Relaxed crystal structures

Na2SrV3O9 (P21/c), relaxed in r2SCAN+U:
{"group": "P2_1/c", "cell": {"a": 5.406, "b": 14.865, "c": 10.11, "beta": 97.81}, "sites": [["Na", "4e", 0.2357, 0.2079, 0.0302], ["Na", "4e", 0.2487, 0.5658, 0.4781], ["Sr", "4e", 0.2592, 0.6138, 0.0297], ["V", "4e", 0.2077, 0.0487, 0.2948], ["V", "4e", 0.2116, 0.7378, 0.7544], ["V", "4e", 0.294, 0.0993, 0.7169], ["O", "4e", 0.0329, 0.0149, 0.6467], ["O", "4e", 0.0368, 0.1918, 0.6716], ["O", "4e", 0.1748, 0.0607, 0.1296], ["O", "4e", 0.1879, 0.7175, 0.5902], ["O", "4e", 0.2488, 0.1428, 0.3874], ["O", "4e", 0.2471, 0.6514, 0.2767], ["O", "4e", 0.3473, 0.0891, 0.878], ["O", "4e", 0.4783, 0.5139, 0.8504], ["O", "4e", 0.4806, 0.6884, 0.8408]]}

NaV2O4 (Pnma), relaxed in r2SCANh:
{"group": "Pnma", "cell": {"a": 9.131, "b": 2.856, "c": 10.637}, "sites": [["Na", "4c", 0.2446, 0.25, 0.1529], ["V", "4c", 0.0658, 0.25, 0.3882], ["V", "4c", 0.08, 0.25, 0.8955], ["O", "4c", 0.0764, 0.25, 0.5706], ["O", "4c", 0.2903, 0.25, 0.8512], ["O", "4c", 0.3876, 0.25, 0.5204], ["O", "4c", 0.479, 0.25, 0.2803]]}

NaV4O8 (P21/c), relaxed in r2SCAN+U:
{"group": "P2_1/n", "cell": {"a": 8.833, "b": 10.531, "c": 5.939, "beta": 90.07}, "sites": [["Na", "4e", 0.2451, 0.1559, 0.1302], ["V", "4e", 0.0396, 0.388, 0.1295], ["V", "4e", 0.079, 0.3797, 0.6235], ["V", "4e", 0.0762, 0.8953, 0.1273], ["V", "4e", 0.0846, 0.8975, 0.6221], ["O", "4e", 0.069, 0.5782, 0.1187], ["O", "4e", 0.0715, 0.5723, 0.6281], ["O", "4e", 0.2859, 0.8605, 0.1397], ["O", "4e", 0.2858, 0.8572, 0.6131], ["O", "4e", 0.3919, 0.5187, 0.1279], ["O", "4e", 0.387, 0.5196, 0.6218], ["O", "4e", 0.4781, 0.2855, 0.1235], ["O", "4e", 0.4812, 0.2882, 0.6267]]}

NaV3O8 (C2/c), relaxed in r2SCAN+U:
{"group": "C2/c", "cell": {"a": 9.217, "b": 11.46, "c": 4.879, "beta": 87.78}, "sites": [["Na", "4e", 0, 0.1445, 0.25], ["V", "4e", 0, 0.6602, 0.25], ["V", "8f", 0.2516, 0.4055, 0.2495], ["O", "8f", 0.1662, 0.0372, 0.4715], ["O", "8f", 0.1181, 0.5737, 0.412], ["O", "8f", 0.1161, 0.3235, 0.4228], ["O", "8f", 0.1293, 0.8059, 0.3627]]}

NaV3O8 (P2/c), relaxed in r2SCAN+U:
{"group": "P2/c", "cell": {"a": 9.623, "b": 5.697, "c": 4.777, "beta": 89.51}, "sites": [["Na", "2e", 0, 0.2025, 0.75], ["V", "4g", 0.257, 0.3143, 0.2478], ["V", "2f", 0.5, 0.8245, 0.25], ["O", "4g", 0.1467, 0.1285, 0.3668], ["O", "4g", 0.1801, 0.4136, -0.0548], ["O", "4g", 0.3931, 0.121, 0.0774], ["O", "4g", 0.387, 0.6456, 0.0828]]}

NaV4O10 (Pna21), relaxed in r2SCAN+U:
{"group": "Pna2_1", "cell": {"a": 4.825, "b": 5.587, "c": 23.721}, "sites": [["Na", "4a", 0.2457, 0.0435, 0], ["V", "4a", 0.2326, 0.0815, 0.2012], ["V", "4a", 0.2347, 0.5643, 0.1042], ["V", "4a", 0.2346, 0.5732, 0.2962], ["V", "4a", 0.2412, 0.0649, 0.3958], ["O", "4a", 0.0378, 0.8379, 0.0729], ["O", "4a", 0.0426, 0.3369, 0.4276], ["O", "4a", 0.0474, 0.8664, 0.2542], ["O", "4a", 0.074, 0.3719, 0.25], ["O", "4a", 0.0964, 0.3772, 0.8387], ["O", "4a", 0.1006, 0.3974, 0.657], ["O", "4a", 0.1007, 0.8984, 0.8438], ["O", "4a", 0.1121, 0.8751, 0.6615], ["O", "4a", 0.118, 0.3726, 0.06], ["O", "4a", 0.1265, 0.8717, 0.4397]]}

NaV4O10 (P21/c), relaxed in r2SCAN+U:
{"group": "P2_1/c", "cell": {"a": 4.829, "b": 23.7, "c": 5.594, "beta": 90.95}, "sites": [["Na", "4e", 0.7473, -0.0003, 0.2054], ["V", "4e", 0.2575, 0.1037, 0.3209], ["V", "4e", 0.7656, 0.1047, 0.6906], ["V", "4e", 0.2699, 0.2023, 0.8362], ["V", "4e", 0.7624, 0.2025, 0.1807], ["O", "4e", 0.3746, 0.0609, 0.1258], ["O", "4e", 0.8804, 0.0595, 0.88], ["O", "4e", 0.9573, 0.0723, 0.4134], ["O", "4e", 0.4602, 0.0731, 0.5888], ["O", "4e", 0.0934, 0.1618, 0.1272], ["O", "4e", 0.6131, 0.161, 0.877], ["O", "4e", 0.0992, 0.1561, 0.6541], ["O", "4e", 0.6004, 0.1571, 0.3601], ["O", "4e", 0.445, 0.2455, 0.1149], ["O", "4e", 0.9313, 0.2503, 0.8715]]}

NaV4O10 (P21/c), relaxed in r2SCAN+U:
{"group": "P2_1/a", "cell": {"a": 11.607, "b": 7.238, "c": 9.071, "beta": 88.58}, "sites": [["Na", "4e", 0.8527, 0.1197, 0.0147], ["V", "4e", 0.4825, 0.1277, 0.3296], ["V", "4e", 0.4831, 0.6217, 0.3282], ["V", "4e", 0.1902, 0.1246, 0.3363], ["V", "4e", 0.189, 0.6252, 0.3274], ["O", "4e", 0.6517, 0.1269, 0.3613], ["O", "4e", 0.6508, 0.6227, 0.3633], ["O", "4e", 0.3338, 0.1264, 0.4011], ["O", "4e", 0.3287, 0.6248, 0.3934], ["O", "4e", 0.0154, 0.1313, 0.3879], ["O", "4e", 0.0131, 0.6186, 0.3659], ["O", "4e", 0.2083, 0.1242, 0.1613], ["O", "4e", 0.2065, 0.6264, 0.1518], ["O", "4e", 0.4668, 0.1474, 0.1578], ["O", "4e", 0.4737, 0.6005, 0.1528]]}

NaV4O10 (P21/m), relaxed in r2SCAN+U:
{"group": "P2_1/m", "cell": {"a": 4.757, "b": 11.266, "c": 7.156, "beta": 89.39}, "sites": [["Na", "2e", 0.8584, 0.25, 0.3809], ["V", "4f", 0.3956, 0.4012, 0.1262], ["V", "4f", 0.3776, 0.4007, 0.6233], ["O", "2e", 0.5152, 0.25, 0.1285], ["O", "2e", 0.4959, 0.25, 0.6229], ["O", "4f", 0.5184, 0.5699, 0.123], ["O", "4f", 0.4854, 0.5725, 0.6271], ["O", "4f", 0.0636, 0.3911, 0.1434], ["O", "4f", 0.0452, 0.3894, 0.6095]]}
